Relaxed surfaces of HfZr3O (R3)

Miller indices refer to the conventional cell with roughly a = 5.6 Å, c = 31.1 Å. A slab's termination, or an adsorbate's site, needn't be the most stable one. Unless it was free, the lattice is the bulk crystal's, which may come from another functional.

A (11-26) slab (15 Hf, 15 O and 45 Zr atoms), relaxed in r2SCAN with the first 30 atoms held:
75
Lattice="9.7491 0 0 3.2497 11.7675 0 0 0 26.3544" pbc="T T F"
Zr 3.234 1.696 11.043
Zr 6.495 1.713 11.011
Zr 9.77 1.699 11.036
Zr 4.871 7.514 11.04
Zr 8.088 7.547 10.98
Zr 11.414 7.544 10.986
O 1.625 0.087 11.218
O 3.25 5.916 11.189
Hf 8.128 4.346 11.418
Hf 1.636 4.358 11.396
Hf 4.86 4.355 11.401
Zr 6.455 10.243 11.428
Zr 9.786 10.237 11.44
Zr 3.258 10.274 11.372
O 6.499 8.219 12.443
Zr 8.108 0.349 13.514
Zr 1.62 0.367 13.483
Zr 4.895 0.353 13.507
Zr 3.214 6.2 13.451
Zr 6.539 6.197 13.457
Zr 9.745 6.168 13.512
O 8.124 4.57 13.66
O 9.749 10.508 13.69
Zr 8.132 8.927 13.844
Hf 3.253 3 13.889
Hf 6.51 3.011 13.868
Hf 9.735 3.009 13.873
Zr 4.911 8.89 13.911
Zr 11.329 8.897 13.899
O 11.374 6.873 14.915
O 6.513 10.865 7.769
Zr 6.653 8.932 8.492
O 6.55 1.426 8.599
Zr 1.662 3.08 8.647
O 8.145 7.211 8.589
Zr 4.929 3.045 8.66
Zr 8.168 3.01 8.663
Zr 9.778 8.815 8.659
Zr 3.298 8.865 8.683
Zr 8.15 11.628 8.821
Hf 3.231 5.663 9.002
Zr 4.958 11.561 8.959
Zr 11.278 11.58 8.995
Hf 6.581 5.68 9.074
Hf 9.72 5.68 9.054
O 11.364 9.583 9.979
Zr 8.071 4.848 15.922
Zr 1.675 4.85 15.917
Zr 9.734 10.766 15.945
Zr 4.878 4.819 16.006
Zr 3.272 10.771 15.958
Zr 6.487 10.763 15.988
O 3.246 3.239 16.139
O 4.873 9.166 16.167
Hf 8.124 1.671 16.346
Zr 3.254 7.572 16.345
Hf 1.645 1.664 16.367
Hf 4.864 1.67 16.38
Zr 9.788 7.512 16.398
Zr 6.456 7.558 16.385
O 6.508 5.516 17.39
Zr 9.718 3.552 18.316
Zr 11.286 9.425 18.341
Zr 3.25 3.534 18.394
Zr 6.601 3.506 18.371
Zr 8.152 9.405 18.373
Zr 4.878 9.465 18.413
Hf 3.229 0.302 18.707
Hf 6.497 0.32 18.682
Hf 9.744 0.36 18.666
Zr 11.378 6.231 18.704
Zr 8.109 6.258 18.722
O 8.107 1.852 18.751
Zr 4.87 6.175 18.783
O 9.736 7.8 18.788

A (2-1-16) slab (15 Hf, 15 O and 45 Zr atoms), relaxed in r2SCAN with the first 18 atoms held:
75
Lattice="9.7491 0 0 3.2497 11.7675 0 0 0 27.3278" pbc="T T F"
O 9.749 4.918 12.443
O 11.374 10.856 12.413
Zr 8.12 1.143 13.407
Zr 1.646 1.156 13.431
Zr 4.858 1.16 13.438
Zr 3.289 6.976 13.437
Zr 9.713 6.973 13.432
Zr 6.496 7.006 13.492
O 8.124 8.567 13.66
Zr 9.757 10.128 13.825
Hf 1.611 4.25 13.87
Hf 8.135 4.247 13.865
Hf 4.878 4.259 13.887
Zr 3.205 10.158 13.88
Zr 6.536 10.165 13.893
O 3.25 0.435 14.885
O 4.875 6.264 14.915
Zr 3.245 2.489 15.878
O 9.796 2.349 7.854
Zr 9.665 4.308 8.443
O 8.1 5.899 8.541
Zr 3.28 4.342 8.633
Zr 4.898 10.182 8.607
Zr 8.092 10.19 8.563
Zr 11.35 10.166 8.611
Zr 6.487 4.332 8.669
Hf 8.156 1.662 8.941
Hf 1.628 1.639 8.967
Hf 4.854 1.643 9.009
Zr 3.22 7.526 8.953
Zr 6.583 7.498 8.978
Zr 9.701 7.505 9.027
O 4.894 3.595 10.015
O 6.51 9.514 9.96
Zr 8.162 5.623 10.949
Zr 3.209 11.547 10.871
Zr 9.783 11.525 10.903
Zr 6.492 11.572 10.949
Zr 1.637 5.64 10.984
Zr 4.849 5.666 10.959
O 3.236 7.238 11.19
Zr 4.876 8.806 11.35
Hf 3.274 2.925 11.416
Hf 6.486 2.907 11.422
Hf 9.766 2.914 11.447
Zr 8.055 8.813 11.415
Zr 11.413 8.831 11.423
Zr 6.51 2.519 15.91
Zr 9.718 2.5 15.912
Zr 4.838 8.304 15.896
Zr 8.189 8.31 15.893
Zr 11.379 8.334 15.95
O 3.264 9.904 16.133
Hf 9.758 5.586 16.346
Zr 4.868 11.5 16.333
Hf 3.292 5.6 16.427
Hf 6.483 5.627 16.388
Zr 8.08 11.504 16.366
Zr 11.406 11.485 16.362
O 8.104 1.776 17.332
O 9.748 7.6 17.354
Zr 8.135 3.777 18.343
Zr 6.555 9.615 18.3
Zr 9.661 9.64 18.32
Zr 1.624 3.821 18.404
Zr 4.858 3.791 18.449
Zr 3.289 9.609 18.37
Zr 6.515 1.04 18.653
Zr 9.725 1.036 18.68
Hf 4.901 6.997 18.678
Hf 8.141 6.963 18.697
Hf 11.389 6.984 18.655
O 8.154 11.236 18.779
Zr 3.345 1.066 18.884
O 3.206 2.999 19.486

A (0001) slab (6 Hf, 6 O and 18 Zr atoms), relaxed in r2SCAN with the first 15 atoms held:
30
Lattice="5.6287 0 0 -2.8143 4.8746 0 0 0 34.3361" pbc="T T F"
Zr 1.883 0.021 12.726
Zr 4.669 1.62 12.726
Zr 1.891 3.234 12.726
Hf 0.928 1.636 15.233
Hf -1.862 3.253 15.233
Hf 0.934 4.86 15.233
O 0 3.25 16.502
Zr -0.957 1.664 17.834
Zr 1.851 3.214 17.834
Zr -0.895 4.871 17.834
O 2.814 1.625 19.125
Zr 3.783 0.036 20.416
Zr 0.955 1.58 20.416
Zr 3.706 3.258 20.416
O 0 0 21.731
Zr -0.917 1.634 7.558
Zr 1.858 3.264 7.558
Zr -0.941 4.852 7.558
O 0 3.25 8.828
Zr 3.701 0.015 10.058
Zr 0.977 1.662 10.058
Zr 3.765 3.198 10.058
O 2.814 1.625 11.384
Zr 1.855 0.008 23.08
Zr 4.695 1.602 23.08
Zr 1.894 3.265 23.08
Hf 3.729 0.045 25.541
Hf 0.989 1.622 25.541
Hf 3.725 3.207 25.541
O 2.814 1.625 26.496

A (11-26) slab (15 Hf, 15 O and 45 Zr atoms), relaxed in r2SCAN with the first 30 atoms held:
75
Lattice="9.7491 0 0 3.2497 11.7675 0 0 0 26.3491" pbc="T T F"
O 8.124 3.183 11.435
Zr 4.839 1.164 12.443
Zr 8.164 1.161 12.449
Zr 1.621 1.131 12.503
Zr 3.234 7.08 12.506
Zr 6.495 7.097 12.474
Zr 9.77 7.084 12.499
O 1.625 5.472 12.681
O 3.25 11.301 12.652
Zr 9.757 3.891 12.835
Zr 3.205 3.86 12.891
Zr 6.536 3.854 12.903
Hf 4.86 9.739 12.865
Hf 8.128 9.731 12.881
Hf 11.385 9.742 12.859
O 3.25 1.836 13.906
Zr 1.62 5.751 14.946
Zr 3.214 11.585 14.915
Zr 6.539 11.582 14.92
Zr 4.895 5.738 14.97
Zr 8.108 5.734 14.978
Zr 9.745 11.552 14.975
O 8.124 9.955 15.123
O 6.499 4.125 15.153
Zr 4.883 2.544 15.307
Hf 6.51 8.396 15.331
Hf 9.735 8.393 15.336
Zr 1.661 2.508 15.374
Zr 8.08 2.514 15.362
Hf 3.253 8.384 15.352
O 9.761 2.194 7.587
Zr 1.634 3.785 7.633
Zr 4.865 3.861 7.573
O 11.38 8.149 7.579
Zr 3.246 9.752 7.641
Zr 6.511 9.81 7.599
Zr 8.119 3.814 7.665
Zr 9.754 9.736 7.655
Zr 6.5 6.508 7.948
Hf 4.847 0.604 8.004
Zr 3.137 6.541 7.962
Zr 9.798 6.505 8.011
Hf 8.225 0.631 8.072
Hf 1.603 0.657 8.058
O 3.235 4.535 8.957
Zr 3.286 2.499 9.98
Zr 6.499 2.49 10.004
Zr 9.706 2.539 9.97
Zr 4.891 8.421 9.974
Zr 8.096 8.435 9.989
Zr 11.374 8.435 9.989
O 4.88 0.872 10.194
O 6.506 6.804 10.189
Zr 4.876 5.239 10.333
Zr 1.677 5.215 10.431
Zr 8.073 5.209 10.43
Hf 3.267 11.074 10.424
Hf 6.505 11.075 10.399
Hf 9.731 11.075 10.421
O 8.133 0.469 16.367
Zr 3.172 4.389 17.321
Zr 11.457 10.241 17.347
Zr 6.505 4.41 17.397
Zr 9.781 4.391 17.359
Zr 8.05 10.254 17.398
Zr 4.864 10.192 17.527
Zr 6.456 1.184 17.673
Zr 9.722 1.233 17.686
Hf 4.836 7.048 17.667
Hf 8.085 7.031 17.67
Hf 11.336 7.064 17.676
O 3.196 8.583 17.738
O 1.603 2.791 17.775
Zr 3.109 1.123 17.859
O 6.49 10.963 18.583

A (2-1-16) slab (15 Hf, 15 O and 45 Zr atoms), relaxed in r2SCAN with the first 30 atoms held:
75
Lattice="9.7491 0 0 3.2497 11.7675 0 0 0 26.3654" pbc="T T F"
Zr 3.289 1.592 10.995
Zr 9.713 1.589 10.99
Zr 4.895 7.539 10.989
Zr 8.108 7.543 10.996
Zr 11.369 7.526 10.965
Zr 6.496 1.621 11.05
O 8.124 3.183 11.218
Zr 9.757 4.743 11.383
Zr 3.205 4.774 11.439
Hf 4.86 10.633 11.428
Hf 8.128 10.642 11.445
Hf 11.385 10.63 11.423
Zr 6.536 4.78 11.451
O 6.499 6.818 12.443
O 4.875 0.879 12.473
Zr 6.495 8.872 13.436
Zr 4.839 2.935 13.461
Zr 8.164 2.938 13.467
Zr 1.621 2.967 13.522
Zr 3.234 8.889 13.468
Zr 9.77 8.885 13.461
O 3.25 4.529 13.69
Hf 3.261 0.209 13.895
Hf 6.485 0.211 13.9
Hf 9.752 0.22 13.916
Zr 4.883 6.089 13.855
Zr 8.08 6.12 13.91
Zr 11.41 6.126 13.922
O 9.749 2.226 14.944
O 11.374 8.164 14.915
O 6.476 4.144 7.753
O 8.151 10.003 7.842
Zr 4.712 0.182 8.526
Zr 6.379 6.056 8.543
O 3.182 1.829 8.573
Zr 3.227 6.162 8.622
Zr 1.575 0.287 8.687
Zr 8.103 0.275 8.691
Zr 9.722 6.146 8.723
Zr 4.879 3.33 8.79
Zr 8.04 3.46 8.949
Hf 6.517 9.338 8.95
Zr 1.722 3.45 9.013
Hf 9.723 9.332 8.976
Hf 3.231 9.36 9.023
O 1.643 5.457 9.997
O 3.247 11.301 10.033
Zr 3.304 4.284 15.927
Zr 9.724 4.275 15.93
Zr 4.901 10.232 15.938
Zr 11.344 10.218 15.918
Zr 6.496 4.305 15.993
Zr 8.095 10.216 15.96
O 8.14 5.867 16.177
Hf 1.597 1.585 16.419
Hf 4.866 1.551 16.384
Hf 8.131 1.601 16.399
Zr 3.197 7.485 16.4
Zr 6.539 7.455 16.411
Zr 9.752 7.465 16.358
O 4.864 3.568 17.397
O 6.478 9.495 17.376
Zr 3.193 11.469 18.3
Zr 9.733 11.511 18.312
Zr 1.684 5.6 18.377
Zr 4.784 5.615 18.361
Zr 8.154 5.56 18.408
Zr 6.489 11.513 18.367
Hf 3.243 2.944 18.738
Hf 6.496 2.928 18.706
Hf 9.74 2.944 18.708
Zr 4.884 8.779 18.704
Zr 11.374 8.778 18.746
O 3.283 7.226 18.809
Zr 8.101 8.819 18.774

A (11-23) slab (12 Hf, 12 O and 36 Zr atoms), relaxed in r2SCAN with the first 23 atoms held:
60
Lattice="9.7491 0 0 -1.6249 10.7104 0 0 0 25.3487" pbc="T T F"
Hf 0.003 0.231 10.801
Hf 3.261 0.237 10.777
Hf 6.485 0.236 10.783
O 8.124 4.236 10.905
Zr 0.021 8.278 11.04
Zr 3.234 8.276 11.048
Zr 6.495 8.285 11.013
O 1.625 6.751 11.59
Zr 0.008 5.248 12.104
Zr 3.205 5.232 12.165
Zr 6.536 5.228 12.178
Zr 1.621 2.486 12.418
Zr 4.839 2.504 12.352
Zr 8.164 2.503 12.358
O 0 0.966 12.931
Hf -0.014 10.207 13.498
Hf 3.253 10.202 13.516
Hf 6.51 10.208 13.493
O 3.25 3.497 13.62
Zr 1.62 7.546 13.728
Zr 4.895 7.539 13.755
Zr 8.108 7.536 13.763
O 6.499 6.012 14.305
O 0.024 2.083 7.749
Hf 1.638 0.921 8.186
Hf 4.843 0.89 8.18
Hf 8.15 0.903 8.21
Zr 4.912 9.017 8.398
Zr 1.665 9.056 8.352
O 3.218 5.055 8.478
Zr 8.177 9 8.477
O 6.551 7.464 8.737
Zr 4.872 6.012 9.264
Zr 1.675 6.013 9.446
Zr -0.071 3.276 9.533
Zr 8.037 6 9.519
Zr 3.332 3.263 9.557
Zr 6.487 3.206 9.786
O 4.866 1.68 10.233
Zr 1.664 4.451 14.918
Zr 4.876 4.516 14.864
Zr 8.078 4.509 14.893
Zr 3.309 1.74 15.029
Zr -0.061 1.77 15.046
Zr 6.503 1.747 15.109
O 4.88 0.234 15.637
Hf 1.626 9.483 16.145
Hf 4.91 9.514 16.126
Hf 8.131 9.515 16.147
O 8.124 2.743 16.326
Zr 0.021 6.745 16.423
Zr 3.178 6.725 16.416
Zr 6.542 6.785 16.454
O 1.6 5.269 17.188
Zr 3.212 3.696 17.465
Zr 6.482 3.684 17.524
Zr -0.046 3.783 17.47
Zr 1.611 1.15 17.615
Zr 4.899 1.047 17.701
Zr 8.162 1.008 17.715

A (2-1-13) slab (12 Hf, 12 O and 36 Zr atoms), relaxed in r2SCAN with the first 23 atoms held:
60
Lattice="9.7491 0 0 -1.6249 10.7104 0 0 0 25.963" pbc="T T F"
Hf 3.261 2.204 11.444
Hf 6.485 2.205 11.45
Hf 0.003 2.21 11.468
O 6.499 8.97 11.557
Zr 1.621 4.974 11.718
Zr 4.839 4.956 11.652
Zr 8.164 4.958 11.658
O 3.25 6.455 12.242
Zr 4.883 7.935 12.762
Zr 1.661 7.956 12.837
Zr 8.08 7.952 12.823
O 0 3.924 12.931
Zr 1.646 0.036 13.024
Zr 4.858 0.038 13.032
Zr 8.12 0.029 12.997
Hf 1.611 2.945 14.165
Hf 4.878 2.95 14.183
Hf 8.135 2.943 14.16
O 1.625 9.709 14.272
Zr -0.036 5.696 14.367
Zr 3.289 5.698 14.373
Zr 6.496 5.714 14.433
O 8.124 7.194 14.957
O -0.011 2.274 7.751
Hf 1.6 1.589 8.805
Hf 4.811 1.568 8.804
Hf 8.151 1.579 8.855
Zr -0.162 4.101 8.92
Zr 3.199 4.195 9.111
Zr 6.436 4.226 9.115
O 1.612 8.133 9.129
O 8.069 5.714 9.353
Zr 0.01 7.128 9.918
Zr 3.187 7.198 10.076
Zr 1.606 9.981 10.109
Zr 6.591 7.232 10.151
O 4.868 3.185 10.257
Zr 4.821 10.015 10.424
Zr 8.147 10.019 10.414
Zr 0 8.685 15.517
Zr 3.203 8.713 15.572
Zr 6.536 8.667 15.569
Zr -0.033 0.752 15.722
Zr 3.207 0.766 15.685
Zr 6.545 0.76 15.71
O 4.868 4.672 15.665
Hf -0.002 3.654 16.805
Hf 3.223 3.676 16.788
Hf 6.53 3.666 16.777
O 6.489 10.445 16.964
Zr 1.657 6.44 17.078
Zr 4.797 6.44 17.052
Zr 8.146 6.407 17.098
O 3.288 7.916 17.856
Zr 4.9 9.443 18.115
Zr 4.825 1.287 18.233
Zr 1.631 9.428 18.156
Zr 8.106 9.479 18.175
Zr 1.603 1.395 18.338
Zr 8.135 1.46 18.375

A (2 -1 -1 12) slab (18 Hf, 18 O and 54 Zr atoms), relaxed in r2SCAN with the first 30 atoms held:
90
Lattice="9.7491 0 0 3.2497 15.2814 0 0 0 25.2106" pbc="T T F"
Zr 3.205 7.137 11.349
Zr 9.757 7.091 11.306
Hf 6.51 14.747 11.343
Hf 9.735 14.752 11.347
Zr 6.536 7.148 11.359
Hf 3.253 14.765 11.36
O 6.499 9.397 11.638
O 9.749 1.714 11.684
O 8.124 5.561 11.655
Zr 3.234 11.688 11.938
Zr 6.495 11.662 11.914
Zr 9.77 11.682 11.933
Zr 3.289 3.983 11.959
Zr 6.496 4.029 12.001
Zr 9.713 3.978 11.955
Hf 8.135 1.539 13.247
Zr 4.883 9.164 13.21
Hf 1.611 1.543 13.251
Hf 4.878 1.557 13.263
Zr 8.08 9.211 13.252
Zr 11.41 9.221 13.262
O 11.374 11.47 13.541
O 4.875 3.787 13.587
O 3.25 7.634 13.558
Zr 11.369 13.735 13.817
Zr 4.895 13.755 13.836
Zr 8.108 13.761 13.841
Zr 1.621 6.102 13.904
Zr 4.839 6.052 13.858
Zr 8.164 6.056 13.862
Zr 6.618 3.098 7.63
O 8.103 1.328 7.71
Zr 3.271 2.984 7.67
Hf 3.209 10.789 7.7
Zr 9.759 2.891 7.768
Hf 6.519 10.665 7.785
Hf 9.752 10.755 7.791
O 6.505 5.191 7.928
O 3.278 12.844 8.01
Zr 6.547 7.344 8.064
Zr 12.869 14.976 8.085
Zr 9.783 7.623 8.243
Zr 3.27 7.599 8.251
Zr 9.727 15.218 8.265
Zr 6.406 15.253 8.283
Zr 1.683 5.093 9.421
Zr 4.871 5.078 9.379
Zr 8.13 5.101 9.422
Hf 11.339 12.779 9.44
Hf 4.885 12.73 9.46
Hf 8.104 12.699 9.466
O 1.634 7.376 9.735
O 8.114 14.949 9.749
O 3.261 3.513 9.802
Zr 4.896 9.57 9.991
Zr 8.112 9.561 10.025
Zr 4.869 1.937 10.051
Zr 8.158 1.867 10.059
Zr 1.638 1.965 10.092
Zr 11.41 9.646 10.055
Hf 9.719 3.567 15.115
Zr 9.744 11.219 15.125
Hf 3.258 3.631 15.163
Hf 6.489 3.636 15.173
Zr 3.204 11.324 15.152
Zr 6.505 11.255 15.154
O 8.114 9.675 15.411
O 9.743 5.798 15.49
O 6.516 13.517 15.474
Zr 3.273 0.52 15.75
Zr 6.489 0.518 15.753
Zr 9.785 0.46 15.76
Zr 3.235 8.091 15.792
Zr 6.518 8.107 15.839
Zr 9.692 8.097 15.802
Hf 1.611 5.561 16.917
Hf 8.093 5.587 16.915
Zr 4.913 13.232 16.945
Zr 8.22 13.213 16.923
Hf 4.839 5.849 17.073
Zr 11.519 13.522 17.134
O 8.103 0.349 17.223
O 4.87 7.957 17.294
Zr 11.374 10.318 17.448
Zr 1.595 2.532 17.457
Zr 8.17 2.458 17.531
Zr 4.884 2.665 17.485
Zr 8.084 10.231 17.539
O 3.278 11.864 17.503
Zr 4.757 10.073 17.572

A (2-1-19) slab (15 Hf, 15 O and 45 Zr atoms), relaxed in r2SCAN with the first 30 atoms held:
75
Lattice="9.7491 0 0 -1.6249 13.3446 0 0 0 25.3917" pbc="T T F"
O 1.625 11.354 10.73
Hf 3.261 3.347 11.201
Hf 0.003 3.363 11.22
Hf 6.485 3.351 11.206
Zr 3.245 0.212 11.326
Zr 6.52 0.23 11.347
Zr -0.016 0.235 11.353
O 0 5.524 11.859
Zr 0.008 10.9 12.252
Zr 3.205 10.94 12.301
Zr 6.536 10.948 12.312
Zr -0.036 7.727 12.45
O 8.124 9.335 12.379
Zr 3.289 7.731 12.455
Zr 6.496 7.77 12.503
O 6.499 13.135 12.909
Hf 1.611 5.132 13.385
Hf 4.878 5.143 13.399
Hf 8.135 5.128 13.381
Zr 1.646 2.01 13.527
Zr 4.858 2.015 13.533
Zr 8.12 1.993 13.505
O 4.875 7.304 14.038
Zr 4.883 12.68 14.431
Zr 1.661 12.729 14.491
Zr 8.08 12.72 14.48
Zr 4.839 9.507 14.629
Zr 8.164 9.511 14.634
O 3.25 11.116 14.558
Zr 1.621 9.551 14.682
O 0.023 2.146 7.819
O 8.087 5.788 7.853
Zr -0.117 4.176 8.022
Zr 6.593 7.49 8.035
Zr 3.26 7.359 8.069
Zr 3.227 4.322 8.235
Zr 6.473 4.301 8.249
Zr -0.017 7.344 8.178
O 6.48 9.497 8.652
Hf 8.142 1.639 9.012
Hf 1.603 1.654 9.051
Hf 4.855 1.687 9.074
Zr 6.493 11.609 9.164
Zr -0.007 11.772 9.316
Zr 3.272 11.787 9.302
O 4.878 3.792 9.701
Zr 1.685 9.164 10.121
Zr 4.857 9.171 10.062
Zr 8.099 9.195 10.109
Zr 8.146 5.935 10.28
Zr 1.64 5.99 10.312
Zr 4.874 5.993 10.295
O 3.255 7.563 10.26
O 3.246 1.565 15.106
Hf -0.025 6.886 15.519
Hf 3.27 6.938 15.57
Hf 6.476 6.941 15.585
Zr 0.027 3.713 15.727
Zr 3.266 3.781 15.698
Zr 6.481 3.754 15.715
O -0.014 9.049 16.185
Zr 1.628 1.098 16.519
Zr 4.916 1.108 16.52
Zr 8.245 1.286 16.729
Zr -0.103 11.249 16.768
Zr 3.277 11.199 16.821
Zr 6.531 11.273 16.757
O 8.138 12.951 16.898
O 8.089 3.378 17.139
Hf 1.598 8.629 17.589
Hf 8.132 8.645 17.622
Hf 4.865 8.658 17.597
Zr 8.172 5.435 17.742
Zr 1.575 5.53 17.69
Zr 4.869 5.565 17.72

A (11-29) slab (15 Hf, 15 O and 45 Zr atoms), relaxed in r2SCAN with the first 29 atoms held:
75
Lattice="9.7491 0 0 -1.6249 13.3446 0 0 0 25.0597" pbc="T T F"
Hf -0.014 10.172 10.791
Hf 3.253 10.16 10.806
Hf 6.51 10.176 10.787
O 8.124 11.746 10.871
Zr 1.621 -0.001 11.021
Zr 4.839 0.042 10.968
Zr 8.164 0.038 10.973
Zr 0.008 2.649 11.859
Zr 3.205 2.609 11.908
Zr 6.536 2.601 11.919
O 1.625 4.231 12
Zr 0.021 5.85 12.12
Zr 3.234 5.845 12.126
Zr 6.495 5.868 12.098
O 3.25 0.432 12.531
Hf 1.636 8.395 12.966
Hf 4.86 8.392 12.971
Hf 8.128 8.38 12.985
O 3.25 9.965 13.051
Zr 8.088 11.606 13.148
Zr 1.664 11.602 13.153
Zr 4.871 11.563 13.201
Zr 4.883 0.869 14.038
Zr 1.661 0.82 14.098
Zr 8.08 0.829 14.087
O 6.499 2.451 14.18
Zr 1.62 4.087 14.278
Zr 4.895 4.069 14.299
Zr 8.108 4.064 14.306
O 1.659 7.773 7.512
Zr 3.138 6.045 7.659
Zr 6.506 6.158 7.704
Zr 0.056 6.181 7.765
Zr 3.262 9.304 7.844
Zr 6.526 9.356 7.842
Zr 0.021 9.313 7.864
O 3.235 4.034 8.282
O 4.87 0.18 8.562
Hf 4.83 11.901 8.737
Hf 8.107 11.863 8.664
Zr 3.359 1.903 8.753
Hf 1.692 11.908 8.751
Zr 6.487 1.724 8.91
Zr 0.049 1.77 8.922
Zr 4.912 4.354 9.643
Zr 1.631 4.335 9.725
Zr 8.081 4.39 9.732
O 6.49 5.989 9.883
Zr 4.887 7.616 9.901
Zr 8.101 7.622 9.912
Zr 1.644 7.67 9.928
O 8.116 2.202 10.324
O 6.501 12.004 14.737
Hf 3.228 6.616 15.133
Hf -0.008 6.645 15.171
Hf 6.51 6.644 15.17
O 8.133 8.219 15.168
Zr 6.534 9.82 15.323
Zr 3.239 9.874 15.337
Zr -0.038 9.859 15.407
Zr 4.807 12.436 16.136
Zr 8.131 12.483 16.149
Zr 1.511 12.301 16.319
Zr 0.048 2.318 16.389
Zr 3.194 2.305 16.358
O 1.627 0.634 16.502
Zr 6.501 2.362 16.452
O 1.632 10.177 16.783
Hf 1.611 4.939 17.196
Hf 8.098 4.922 17.187
Hf 4.861 4.953 17.178
Zr 4.823 8.051 17.307
Zr 8.119 8.05 17.373
Zr 1.718 8.17 17.401
O 3.206 6.399 17.523

A (10-10) slab (21 Hf, 21 O and 63 Zr atoms), relaxed in r2SCAN with the first 45 atoms held:
105
Lattice="5.6287 0 0 0 31.0022 0 0 0 24.8332" pbc="T T F"
Zr 4.672 3.866 10.75
Hf 0.928 1.265 10.778
O 2.814 5.157 10.789
Zr 0.955 6.449 10.834
Zr 4.705 9.092 10.805
Hf 0.952 11.599 10.786
O 2.814 12.868 10.789
Zr 4.666 14.2 10.825
Zr 0.891 16.783 10.781
Zr 4.697 19.426 10.768
Hf 0.934 21.933 10.803
Zr 4.734 24.534 10.793
Zr 0.968 27.117 10.753
O 2.814 28.432 10.789
Zr 4.669 29.76 10.794
Hf 3.748 1.265 12.428
Zr 1.92 3.866 12.418
Zr 3.783 6.449 12.378
O 0 7.763 12.414
Zr 1.855 9.092 12.419
Hf 3.742 11.599 12.403
Zr 1.858 14.2 12.375
O 0 15.491 12.414
Zr 1.891 19.426 12.43
Hf 3.767 21.933 12.411
O 0 23.202 12.414
Zr 3.706 27.117 12.406
Zr 1.883 29.76 12.393
Zr 3.769 16.783 12.459
Zr 1.851 24.534 12.45
Hf 0.952 1.265 14.036
O 2.814 2.534 14.039
Zr 0.891 6.449 14.031
Zr 4.697 9.092 14.018
Zr 4.734 14.2 14.043
Zr 0.968 16.783 14.002
O 2.814 18.098 14.039
Zr 4.669 19.426 14.044
Hf 0.928 21.933 14.028
Zr 4.672 24.534 13.999
O 2.814 25.825 14.039
Zr 4.666 3.866 14.075
Hf 0.934 11.599 14.053
Zr 0.955 27.117 14.083
Zr 4.705 29.76 14.055
Zr 1.07 6.491 7.632
O 2.789 7.762 7.636
Zr 4.472 9.008 7.576
Zr 4.502 14.208 7.626
O 2.802 15.501 7.619
Zr 1.067 27.2 7.644
Hf 1.08 1.249 7.706
Zr 4.51 3.833 7.652
Hf 1.035 11.654 7.717
Zr 1.121 16.761 7.664
Zr 4.569 19.431 7.656
Hf 1.093 22.003 7.698
O 2.799 23.188 7.663
Zr 4.526 24.45 7.666
Zr 4.559 29.774 7.677
O 5.58 25.849 9.038
O 0.011 2.537 9.088
Zr 3.719 6.438 9.138
Zr 1.782 9.108 9.094
Zr 3.833 16.807 9.078
O 0.06 18.115 9.087
Zr 1.817 24.576 9.089
Hf 3.717 1.292 9.214
Zr 1.874 3.875 9.201
Hf 3.69 11.599 9.18
Zr 1.883 14.186 9.173
Zr 1.927 19.429 9.183
Hf 3.801 21.934 9.163
Zr 3.734 27.137 9.198
Zr 1.908 29.739 9.188
Hf 3.707 1.265 15.623
Zr 1.901 3.852 15.625
Hf 3.69 11.584 15.61
Zr 3.756 27.113 15.63
Zr 1.758 9.084 15.728
O 5.57 12.85 15.719
Zr 1.808 14.179 15.733
Zr 3.753 16.806 15.665
Zr 1.932 19.406 15.666
Hf 3.797 21.92 15.688
Zr 1.904 24.557 15.67
Zr 1.885 29.722 15.659
O 0.049 5.133 15.789
Zr 3.823 6.434 15.76
O 5.609 28.425 15.768
Hf 1.017 1.269 17.09
Hf 1.066 11.598 17.126
Zr 4.559 3.762 17.171
Zr 1.109 6.497 17.18
O 2.799 7.75 17.196
Zr 4.46 9.05 17.234
Zr 4.515 14.208 17.16
O 2.837 15.482 17.207
Zr 1.125 16.729 17.212
Zr 4.57 19.394 17.164
Hf 1.093 22.023 17.162
O 2.8 23.175 17.173
Zr 4.542 24.475 17.184
Zr 1.104 27.127 17.18
Zr 4.535 29.774 17.17
